Relaxed surfaces of Ni6Ge2SbGa (Pmc21)

Miller indices refer to the conventional cell with roughly a = 5.0 Å, b = 7.9 Å, c = 6.6 Å. A slab's termination, or an adsorbate's site, needn't be the most stable one. Unless it was free, the lattice is the bulk crystal's, which may come from another functional.

A (010) slab (4 Ga, 8 Ge, 24 Ni and 4 Sb atoms), relaxed in RPBE:
40
Lattice="5.153 0 0 0 6.7768 0 0 0 28.5578" pbc="T T F"
Sb 2.577 0.489 6.95
Ni 0 0.647 7.302
Ge 0 3.055 7.649
Ni 1.21 5.106 7.562
Ni 3.943 5.106 7.562
Ge 2.577 3.824 9.042
Ni 1.297 1.696 9.211
Ni 3.856 1.696 9.211
Ni 2.577 6.207 9.382
Ga 0 6.209 9.499
Ga 0 2.802 11.101
Ni 2.577 2.799 11.136
Ni 1.292 5.117 11.351
Ni 3.862 5.117 11.351
Ge 2.577 0.467 11.459
Ge 0 6.416 12.96
Ni 1.269 1.71 13.119
Ni 3.884 1.71 13.119
Ni 0 4.04 13.382
Sb 2.577 4.038 13.4
Sb 2.577 0.65 15.158
Ni 0 0.652 15.176
Ni 1.269 5.099 15.439
Ni 3.884 5.099 15.439
Ge 0 3.027 15.598
Ge 2.577 3.855 17.099
Ni 1.292 1.729 17.206
Ni 3.862 1.729 17.206
Ni 2.577 6.188 17.422
Ga 0 6.19 17.457
Ga 0 2.82 19.059
Ni 2.577 2.818 19.175
Ni 1.297 5.084 19.346
Ni 3.856 5.084 19.346
Ge 2.577 0.435 19.516
Ge 0 6.443 20.909
Ni 1.21 1.717 20.996
Ni 3.943 1.717 20.996
Ni 0 4.035 21.256
Sb 2.577 3.878 21.608

A (010) slab with H added as an adsorbate (8 Ga, 16 Ge, 1 H, 48 Ni and 8 Sb atoms), relaxed in RPBE with the first 40 atoms held:
81
Lattice="5.153 6.7768 0 -5.153 6.7768 0 0 0 28.5578" pbc="T T F"
Sb -2.577 7.266 5.7
Sb 2.577 7.266 5.7
Ni 0 0.647 6.052
Ni 0 7.424 6.052
Ni -1.21 5.106 6.312
Ni 1.21 5.106 6.312
Ni -1.21 11.882 6.312
Ni 1.21 11.882 6.312
Ge 0 3.055 6.399
Ge 0 9.832 6.399
Ge -2.577 3.824 7.792
Ge 2.577 3.824 7.792
Ni -3.856 8.472 7.961
Ni -1.297 8.472 7.961
Ni 1.297 8.472 7.961
Ni 3.856 8.472 7.961
Ni -2.577 6.207 8.132
Ni 2.577 6.207 8.132
Ga 0 6.209 8.249
Ga 0 12.985 8.249
Ga 0 2.802 9.851
Ni -2.577 9.576 9.886
Ga 0 9.579 9.851
Ni 2.577 9.576 9.886
Ni -3.862 5.117 10.101
Ni -1.292 5.117 10.101
Ni 1.292 5.117 10.101
Ni 3.862 5.117 10.101
Ge -2.577 7.244 10.209
Ge 2.577 7.244 10.209
Ge 0 6.416 11.71
Ge 0 13.192 11.71
Ni -1.269 1.71 11.869
Ni 1.269 1.71 11.869
Ni -1.269 8.487 11.869
Ni 1.269 8.487 11.869
Ni 0 4.04 12.132
Ni 0 10.817 12.132
Sb -2.577 4.038 12.15
Sb 2.577 4.038 12.15
Ni 0 0.647 13.928
Sb -2.577 7.421 13.907
Ni 0 7.428 13.923
Sb 2.577 7.421 13.907
Ni -1.272 5.098 14.193
Ni 1.272 5.098 14.193
Ni -1.269 11.872 14.198
Ni 1.269 11.872 14.198
Ge 0 9.803 14.348
Ge 0 3.028 14.35
Ge -2.572 3.852 15.857
Ge 2.572 3.852 15.857
Ni -1.293 1.724 15.951
Ni 1.293 1.724 15.951
Ni -1.291 8.501 15.951
Ni 1.291 8.501 15.951
Ni -2.588 6.19 16.181
Ga 0 6.191 16.195
Ni 2.588 6.19 16.181
Ga 0 12.957 16.224
Ga 0 2.781 17.809
Ga 0 9.607 17.799
Ni -2.562 9.56 17.927
Ni 2.562 9.56 17.927
Ni -1.299 5.043 18.05
Ni 1.299 5.043 18.05
Ni -1.297 11.842 18.127
Ni 1.297 11.842 18.127
Ge -2.573 7.183 18.292
Ge 2.573 7.183 18.292
Ge 0 6.41 19.586
Ge 0 13.204 19.687
Ni -1.215 1.703 19.757
Ni 1.215 1.703 19.757
Ni -1.213 8.482 19.785
Ni 1.213 8.482 19.785
Ni 0 4.015 19.981
Ni 0 10.78 20.062
Sb -2.54 3.91 20.323
Sb 2.54 3.91 20.323
H 0 9.21 20.761

A (010) slab with H added as an adsorbate (8 Ga, 16 Ge, 1 H, 48 Ni and 8 Sb atoms), relaxed in RPBE with the first 40 atoms held:
81
Lattice="5.153 6.7768 0 -5.153 6.7768 0 0 0 28.5578" pbc="T T F"
Sb -2.577 7.266 5.7
Sb 2.577 7.266 5.7
Ni 0 0.647 6.052
Ni 0 7.424 6.052
Ni -1.21 5.106 6.312
Ni 1.21 5.106 6.312
Ni -1.21 11.882 6.312
Ni 1.21 11.882 6.312
Ge 0 3.055 6.399
Ge 0 9.832 6.399
Ge -2.577 3.824 7.792
Ge 2.577 3.824 7.792
Ni -3.856 8.472 7.961
Ni -1.297 8.472 7.961
Ni 1.297 8.472 7.961
Ni 3.856 8.472 7.961
Ni -2.577 6.207 8.132
Ni 2.577 6.207 8.132
Ga 0 6.209 8.249
Ga 0 12.985 8.249
Ga 0 2.802 9.851
Ni -2.577 9.576 9.886
Ga 0 9.579 9.851
Ni 2.577 9.576 9.886
Ni -3.862 5.117 10.101
Ni -1.292 5.117 10.101
Ni 1.292 5.117 10.101
Ni 3.862 5.117 10.101
Ge -2.577 7.244 10.209
Ge 2.577 7.244 10.209
Ge 0 6.416 11.71
Ge 0 13.192 11.71
Ni -1.269 1.71 11.869
Ni 1.269 1.71 11.869
Ni -1.269 8.487 11.869
Ni 1.269 8.487 11.869
Ni 0 4.04 12.132
Ni 0 10.817 12.132
Sb -2.577 4.038 12.15
Sb 2.577 4.038 12.15
Ni 0.001 0.662 13.93
Sb -2.577 7.437 13.907
Ni -0.001 7.439 13.93
Sb 2.577 7.431 13.914
Ni -1.266 5.103 14.181
Ni 1.27 5.104 14.191
Ni -1.27 11.881 14.191
Ni 1.266 11.879 14.181
Ge -0.001 3.036 14.36
Ge 0.001 9.813 14.36
Ge -2.577 3.85 15.846
Ge 2.577 3.861 15.857
Ni -1.287 1.727 15.969
Ni 1.295 1.734 15.97
Ni -1.295 8.51 15.97
Ni 1.287 8.504 15.969
Ni -2.577 6.174 16.144
Ga 0 6.191 16.208
Ni 2.577 6.19 16.179
Ga 0 12.968 16.208
Ga 0.019 2.805 17.84
Ga -0.019 9.582 17.84
Ni -2.577 9.616 17.946
Ni 2.577 9.603 17.927
Ni -3.848 5.109 18.104
Ni -1.305 5.109 18.104
Ni 1.295 5.1 18.099
Ni 3.858 5.1 18.099
Ge -2.577 7.247 18.208
Ge 2.577 7.225 18.272
Ni -1.177 1.717 19.737
Ge -0.015 6.434 19.692
Ni 1.177 8.494 19.737
Ge 0.015 13.211 19.692
Ni -3.869 8.437 19.89
Ni -1.284 8.437 19.89
Ni 0.013 4.033 20.001
Ni -0.013 10.81 20.001
Sb -2.577 3.88 20.337
Sb 2.577 3.946 20.36
H -2.577 7.908 20.757

A (010) slab with Cl added as an adsorbate (1 Cl, 8 Ga, 16 Ge, 48 Ni and 8 Sb atoms), relaxed in RPBE with the first 40 atoms held:
81
Lattice="5.153 6.7768 0 -5.153 6.7768 0 0 0 28.5578" pbc="T T F"
Sb -2.577 7.266 5.7
Sb 2.577 7.266 5.7
Ni 0 0.647 6.052
Ni 0 7.424 6.052
Ni -1.21 5.106 6.312
Ni 1.21 5.106 6.312
Ni -1.21 11.882 6.312
Ni 1.21 11.882 6.312
Ge 0 3.055 6.399
Ge 0 9.832 6.399
Ge -2.577 3.824 7.792
Ge 2.577 3.824 7.792
Ni -3.856 8.472 7.961
Ni -1.297 8.472 7.961
Ni 1.297 8.472 7.961
Ni 3.856 8.472 7.961
Ni -2.577 6.207 8.132
Ni 2.577 6.207 8.132
Ga 0 6.209 8.249
Ga 0 12.985 8.249
Ga 0 2.802 9.851
Ni -2.577 9.576 9.886
Ga 0 9.579 9.851
Ni 2.577 9.576 9.886
Ni -3.862 5.117 10.101
Ni -1.292 5.117 10.101
Ni 1.292 5.117 10.101
Ni 3.862 5.117 10.101
Ge -2.577 7.244 10.209
Ge 2.577 7.244 10.209
Ge 0 6.416 11.71
Ge 0 13.192 11.71
Ni -1.269 1.71 11.869
Ni 1.269 1.71 11.869
Ni -1.269 8.487 11.869
Ni 1.269 8.487 11.869
Ni 0 4.04 12.132
Ni 0 10.817 12.132
Sb -2.577 4.038 12.15
Sb 2.577 4.038 12.15
Ni 0 0.648 13.919
Sb -2.576 7.419 13.908
Ni 0 7.42 13.931
Sb 2.576 7.419 13.908
Ni -1.269 5.091 14.202
Ni 1.269 5.091 14.202
Ni -1.278 11.871 14.199
Ni 1.278 11.871 14.199
Ge 0 3.024 14.349
Ge 0 9.803 14.348
Ge -2.577 3.847 15.868
Ge 2.577 3.847 15.868
Ni -1.295 8.5 15.95
Ni 1.295 8.5 15.95
Ni -1.286 1.722 15.953
Ni 1.286 1.722 15.953
Ni -2.548 6.192 16.186
Ga 0 6.18 16.235
Ni 2.548 6.192 16.186
Ga 0 12.972 16.18
Ga 0 9.522 17.812
Ga 0 2.775 17.878
Ni -2.617 9.534 17.937
Ni 2.617 9.534 17.937
Ni -1.302 11.787 18.001
Ni 1.302 11.787 18.001
Ni -1.288 5.058 18.156
Ni 1.288 5.058 18.156
Ge -2.585 7.172 18.302
Ge 2.585 7.172 18.302
Ge 0 13.156 19.516
Ge 0 6.437 19.713
Ni -1.219 8.48 19.773
Ni 1.219 8.48 19.773
Ni -1.25 1.652 19.854
Ni 1.25 1.652 19.854
Ni 0 10.777 19.953
Ni 0 4.046 20.144
Sb -2.64 3.947 20.281
Sb 2.64 3.947 20.281
Cl 0 2.286 21.772

A (010) slab with Cl added as an adsorbate (1 Cl, 8 Ga, 16 Ge, 48 Ni and 8 Sb atoms), relaxed in RPBE with the first 40 atoms held:
81
Lattice="5.153 6.7768 0 -5.153 6.7768 0 0 0 28.5578" pbc="T T F"
Sb -2.577 7.266 5.7
Sb 2.577 7.266 5.7
Ni 0 0.647 6.052
Ni 0 7.424 6.052
Ni -1.21 5.106 6.312
Ni 1.21 5.106 6.312
Ni -1.21 11.882 6.312
Ni 1.21 11.882 6.312
Ge 0 3.055 6.399
Ge 0 9.832 6.399
Ge -2.577 3.824 7.792
Ge 2.577 3.824 7.792
Ni -3.856 8.472 7.961
Ni -1.297 8.472 7.961
Ni 1.297 8.472 7.961
Ni 3.856 8.472 7.961
Ni -2.577 6.207 8.132
Ni 2.577 6.207 8.132
Ga 0 6.209 8.249
Ga 0 12.985 8.249
Ga 0 2.802 9.851
Ni -2.577 9.576 9.886
Ga 0 9.579 9.851
Ni 2.577 9.576 9.886
Ni -3.862 5.117 10.101
Ni -1.292 5.117 10.101
Ni 1.292 5.117 10.101
Ni 3.862 5.117 10.101
Ge -2.577 7.244 10.209
Ge 2.577 7.244 10.209
Ge 0 6.416 11.71
Ge 0 13.192 11.71
Ni -1.269 1.71 11.869
Ni 1.269 1.71 11.869
Ni -1.269 8.487 11.869
Ni 1.269 8.487 11.869
Ni 0 4.04 12.132
Ni 0 10.817 12.132
Sb -2.577 4.038 12.15
Sb 2.577 4.038 12.15
Ni 0.001 0.655 13.927
Sb -2.577 7.432 13.911
Ni -0.001 7.431 13.927
Sb 2.577 7.438 13.907
Ni -1.272 5.09 14.203
Ni 1.269 5.102 14.179
Ni -1.269 11.879 14.179
Ni 1.272 11.866 14.203
Ge 0.004 3.032 14.358
Ge -0.004 9.808 14.358
Ge -2.577 3.856 15.9
Ge 2.577 3.855 15.851
Ni -1.299 1.74 15.963
Ni 1.284 1.726 15.969
Ni -1.284 8.503 15.969
Ni 1.299 8.516 15.963
Ni -2.577 6.196 16.16
Ga 0.01 6.198 16.201
Ni 2.577 6.185 16.151
Ga -0.01 12.975 16.201
Ga -0.026 2.744 17.875
Ga 0.026 9.521 17.875
Ni -2.577 9.599 17.919
Ni 2.577 9.56 17.995
Ni -1.3 5.062 18.051
Ni 1.302 5.097 18.099
Ni 3.851 5.097 18.099
Ni 1.3 11.839 18.051
Ge -2.577 7.219 18.247
Ge 2.577 7.218 18.242
Ge -0.039 6.419 19.635
Ge 0.039 13.196 19.635
Ni 1.216 1.697 19.753
Ni -1.216 8.474 19.753
Ni 1.255 8.409 19.946
Ni 3.898 8.409 19.946
Ni -0.01 4.035 19.989
Ni 0.01 10.811 19.989
Sb 2.577 3.879 20.348
Sb -2.577 3.976 20.322
Cl 2.577 7.689 21.759
